Relaxed structures from a DFT study of these cases:
- RuO4 adsorbed on TiN(111), with a full layer of NH in the places of the next N
- the reaction N-H* + RuO4 → N* and (RuO4·H)* on TiN(111), with a full layer of NH in the places of the next N
- the reaction N-H* + RuO4 → N-RuO3(OH)* on TiN(111), with a full layer of NH in the places of the next N

They can include metastable forms and reference structures, such as a clean host or a free molecule. Learned potentials proposed many of the starting structures, and made any amorphous part.

A slab (H12N48O16RuTi48), relaxed in r2SCAN+rVV10 with the first 48 atoms held:
125
Lattice="10.3475 0 0 -5.1737 8.9612 0 0 0 27.5" pbc="T T F"
O 1.725 0 6
O 6.898 0 6
O -0.862 1.494 6
O 4.312 1.494 6
O 1.725 2.987 6
O 6.898 2.987 6
O -0.862 4.481 6
O 4.312 4.481 6
O -3.449 5.974 6
O 1.725 5.974 6
O -0.862 7.468 6
O 4.312 7.468 6
Ti 3.449 0 6.95
Ti 8.623 0 6.95
Ti 0.862 1.494 6.95
Ti 6.036 1.494 6.95
Ti -1.725 2.987 6.95
Ti 3.449 2.987 6.95
Ti 0.862 4.481 6.95
Ti 6.036 4.481 6.95
Ti -1.725 5.974 6.95
Ti 3.449 5.974 6.95
Ti -4.312 7.468 6.95
Ti 0.862 7.468 6.95
N 0 0 8.17
N 5.174 0 8.17
N 2.587 1.494 8.17
N 7.761 1.494 8.17
N 0 2.987 8.17
N 5.174 2.987 8.17
N -2.587 4.481 8.17
N 2.587 4.481 8.17
N 0 5.974 8.17
N 5.174 5.974 8.17
N -2.587 7.468 8.17
N 2.587 7.468 8.17
Ti 1.725 0 9.389
Ti 6.898 0 9.389
Ti -0.862 1.494 9.389
Ti 4.312 1.494 9.389
Ti 1.725 2.987 9.389
Ti 6.898 2.987 9.389
Ti -0.862 4.481 9.389
Ti 4.312 4.481 9.389
Ti -3.449 5.974 9.389
Ti 1.725 5.974 9.389
Ti -0.862 7.468 9.389
Ti 4.312 7.468 9.389
N 3.457 0.012 10.602
N 8.616 0.002 10.609
N 0.862 1.497 10.602
N 6.031 1.504 10.619
N 3.46 2.989 10.621
N 8.601 2.984 10.602
N 0.869 4.478 10.61
N 6.029 4.47 10.618
N -1.718 5.988 10.599
N 3.458 5.953 10.606
N -4.302 7.476 10.6
N 0.867 7.47 10.603
Ti -0.002 0.007 11.818
Ti -0.052 2.983 11.793
Ti -2.582 4.518 11.795
Ti 0.012 5.983 11.823
Ti 5.201 5.996 11.802
Ti 2.61 7.418 11.8
Ti -2.563 7.508 11.804
Ti 5.232 0.012 11.853
Ti 2.568 1.547 11.852
Ti 7.714 1.493 11.877
Ti 5.146 2.939 11.937
Ti 2.609 4.44 11.881
N 1.741 0.01 13.03
N 4.276 1.435 12.955
N -0.865 1.502 13.03
N 1.682 2.997 13.026
N 6.9 3.022 13.03
N -0.866 4.485 13.026
N 4.346 4.496 13.044
N -3.45 5.976 13.019
N 1.733 5.982 13.04
N -0.857 7.492 13.035
N 4.317 7.463 13.034
N 1.752 8.927 13.027
Ti 8.597 0.011 14.24
Ti 3.514 0.101 14.221
Ti 0.87 1.535 14.246
Ti 8.59 3 14.242
Ti 0.882 4.468 14.243
Ti 5.978 4.35 14.34
Ti -1.73 5.978 14.296
Ti 3.472 5.951 14.254
Ti -4.306 7.465 14.299
Ti 0.892 7.51 14.269
N 0.002 3.002 15.315
N -2.562 4.502 15.277
N -0.013 5.994 15.307
N 5.184 5.994 15.314
N -2.587 7.467 15.302
N 2.599 7.483 15.324
N -5.161 8.958 15.303
N 2.507 1.37 15.449
N 7.962 1.498 15.517
N 2.474 4.674 15.532
N -0.062 8.873 15.51
N 5.313 3.203 15.78
Ti 3.372 3.024 16.037
Ti 6.114 1.495 16.131
H 2.28 0.875 16.309
H 8.565 1.535 16.337
H -0.008 3.062 16.329
H 7.71 4.431 16.312
H -0.028 5.932 16.321
H 5.196 5.883 16.33
H -2.596 7.433 16.319
H 2.668 7.492 16.337
H -0.405 8.385 16.338
H 5.15 8.923 16.317
H 2.203 5.185 16.37
O 3.398 2.771 17.713
O 6.064 1.697 17.846
Ru 5.339 3.649 17.904
O 7.21 4.149 17.894
H 7.668 3.622 18.562
O 4.557 4.775 18.846

A slab (H12N48O16RuTi48), relaxed in r2SCAN+rVV10 with the first 48 atoms held:
125
Lattice="10.3475 0 0 -5.1737 8.9612 0 0 0 27.5" pbc="T T F"
O 1.725 0 6
O 6.898 0 6
O -0.862 1.494 6
O 4.312 1.494 6
O 1.725 2.987 6
O 6.898 2.987 6
O -0.862 4.481 6
O 4.312 4.481 6
O -3.449 5.974 6
O 1.725 5.974 6
O -0.862 7.468 6
O 4.312 7.468 6
Ti 3.449 0 6.95
Ti 8.623 0 6.95
Ti 0.862 1.494 6.95
Ti 6.036 1.494 6.95
Ti -1.725 2.987 6.95
Ti 3.449 2.987 6.95
Ti 0.862 4.481 6.95
Ti 6.036 4.481 6.95
Ti -1.725 5.974 6.95
Ti 3.449 5.974 6.95
Ti -4.312 7.468 6.95
Ti 0.862 7.468 6.95
N 0 0 8.17
N 5.174 0 8.17
N 2.587 1.494 8.17
N 7.761 1.494 8.17
N 0 2.987 8.17
N 5.174 2.987 8.17
N -2.587 4.481 8.17
N 2.587 4.481 8.17
N 0 5.974 8.17
N 5.174 5.974 8.17
N -2.587 7.468 8.17
N 2.587 7.468 8.17
Ti 1.725 0 9.389
Ti 6.898 0 9.389
Ti -0.862 1.494 9.389
Ti 4.312 1.494 9.389
Ti 1.725 2.987 9.389
Ti 6.898 2.987 9.389
Ti -0.862 4.481 9.389
Ti 4.312 4.481 9.389
Ti -3.449 5.974 9.389
Ti 1.725 5.974 9.389
Ti -0.862 7.468 9.389
Ti 4.312 7.468 9.389
N 3.454 0.007 10.603
N 8.617 0.004 10.61
N 0.86 1.498 10.605
N 6.029 1.501 10.619
N 3.459 2.985 10.619
N 8.601 2.983 10.602
N 0.869 4.477 10.61
N 6.031 4.472 10.613
N -1.715 5.991 10.598
N 3.457 5.953 10.602
N -4.301 7.484 10.598
N 0.868 7.468 10.605
Ti -0.004 0.014 11.816
Ti -0.057 2.985 11.796
Ti -2.572 4.518 11.784
Ti 0.014 5.978 11.816
Ti 5.199 6.006 11.784
Ti 2.614 7.417 11.796
Ti -2.572 7.492 11.829
Ti 5.231 0.003 11.856
Ti 2.561 1.545 11.856
Ti 7.707 1.505 11.888
Ti 5.145 2.937 11.933
Ti 2.623 4.44 11.888
N 4.278 1.436 12.945
N 1.744 0.025 13.043
N 9.476 1.502 13.04
N 1.665 2.996 13.016
N 6.905 3.025 13.025
N -0.868 4.482 13.035
N 4.341 4.505 13.025
N -3.449 5.975 13.031
N 1.736 5.97 13.04
N -0.85 7.497 13.043
N 4.315 7.463 13.035
N 1.762 8.914 13.016
Ti 3.535 0.149 14.247
Ti 6.023 4.458 14.203
Ti 8.572 0.018 14.259
Ti 0.873 1.541 14.264
Ti 8.557 2.985 14.273
Ti 0.903 4.445 14.259
Ti 3.481 5.916 14.273
Ti -1.7 6.003 14.293
Ti -4.299 7.504 14.293
Ti 0.898 7.501 14.264
N 0.008 0.005 15.317
N -0.022 3 15.321
N -2.567 4.512 15.315
N 0 5.983 15.317
N 5.191 6.007 15.315
N -2.572 7.492 15.302
N 2.609 7.455 15.321
N 2.509 1.452 15.468
N 7.871 1.476 15.504
N 2.516 4.567 15.504
N 0.002 8.873 15.468
N 5.315 3.231 15.71
H 2.329 0.837 16.265
H 8.483 1.534 16.321
H -0.022 3.06 16.335
H -2.557 4.506 16.331
H 2.261 5.127 16.321
H 0.013 5.925 16.332
H 5.181 6.012 16.331
H -2.577 7.484 16.318
H 2.661 7.485 16.335
H -0.439 8.409 16.265
H 5.125 8.948 16.332
Ti 6.03 1.509 16.353
Ti 3.466 2.99 16.353
H 5.656 3.822 16.48
O 4.273 1.428 17.379
O 6.546 1.95 18.02
O 3.592 3.658 18.02
Ru 4.885 2.487 18.905
O 4.811 2.362 20.547
